Relaxed surfaces of Nb4O5 (Cmmm)

Miller indices refer to the conventional cell with roughly a = 4.2 Å, b = 12.7 Å, c = 4.2 Å. A slab's termination, or an adsorbate's site, needn't be the most stable one. Unless it was free, the lattice is the bulk crystal's, which may come from another functional.

A (010) slab (8 Nb and 10 O atoms), relaxed in RPBE:
18
Lattice="4.1522 0 0 0 4.2586 0 0 0 25.5406" pbc="T T F"
O 0 0 7.444
O 2.076 2.129 7.41
Nb 0 2.129 7.529
Nb 0 0 9.502
Nb 2.076 2.129 9.513
O 2.076 0 9.56
Nb 0 2.129 11.634
O 2.076 2.129 11.602
O 0 0 11.673
Nb 0 0 13.907
O 2.076 0 13.938
O 0 2.129 13.867
Nb 2.076 0 16.028
Nb 0 2.129 16.039
O 2.076 2.129 15.98
Nb 0 0 18.011
O 2.076 0 18.131
O 0 2.129 18.096

A (010) slab with N added as an adsorbate (1 N, 16 Nb and 20 O atoms), relaxed in RPBE with the first 24 atoms held:
37
Lattice="4.1522 4.2586 0 -4.1522 4.2586 0 0 0 25.5406" pbc="T T F"
O 0 0 6.194
O -2.076 2.129 6.16
O 2.076 2.129 6.16
O 0 4.259 6.194
Nb 0 2.129 6.279
Nb 0 6.388 6.279
Nb 0 0 8.252
Nb -2.076 2.129 8.263
Nb 2.076 2.129 8.263
O -2.076 4.259 8.31
Nb 0 4.259 8.252
O 2.076 4.259 8.31
O 0 0 10.423
O -2.076 2.129 10.352
Nb 0 2.129 10.384
O 2.076 2.129 10.352
O 0 4.259 10.423
Nb 0 6.388 10.384
O 0 2.129 12.617
O 0 6.388 12.617
Nb 0 0 12.657
O -2.076 4.259 12.688
Nb 0 4.259 12.657
O 2.076 4.259 12.688
O -2.076 2.129 14.758
O 2.076 2.129 14.758
Nb 0 2.235 14.794
Nb -2.026 4.259 14.794
Nb 2.026 4.258 14.795
Nb 0 6.283 14.796
O 0 2.153 16.805
O -2.065 4.259 16.839
Nb 0 4.256 16.827
O 2.065 4.258 16.839
O 0 6.363 16.806
Nb -4.152 4.258 17.401
N -4.152 4.258 19.09

A (010) slab (16 Nb and 20 O atoms), relaxed in RPBE with the first 24 atoms held:
36
Lattice="4.1522 4.2586 0 -4.1522 4.2586 0 0 0 25.5406" pbc="T T F"
O 0 0 6.194
O -2.076 2.129 6.16
O 2.076 2.129 6.16
O 0 4.259 6.194
Nb 0 2.129 6.279
Nb 0 6.388 6.279
Nb 0 0 8.252
Nb -2.076 2.129 8.263
Nb 2.076 2.129 8.263
O -2.076 4.259 8.31
Nb 0 4.259 8.252
O 2.076 4.259 8.31
O 0 0 10.423
O -2.076 2.129 10.352
Nb 0 2.129 10.384
O 2.076 2.129 10.352
O 0 4.259 10.423
Nb 0 6.388 10.384
O 0 2.129 12.617
O 0 6.388 12.617
Nb 0 0 12.657
O -2.076 4.259 12.688
Nb 0 4.259 12.657
O 2.076 4.259 12.688
O -2.076 2.129 14.73
O 2.076 2.129 14.73
Nb 0 2.129 14.79
Nb -2.076 4.258 14.778
Nb 2.076 4.258 14.778
Nb 0 6.388 14.79
Nb 0 0 16.762
O 0 2.129 16.847
Nb 0 4.259 16.762
O 0 6.388 16.847
O -2.076 4.259 16.88
O 2.076 4.258 16.88
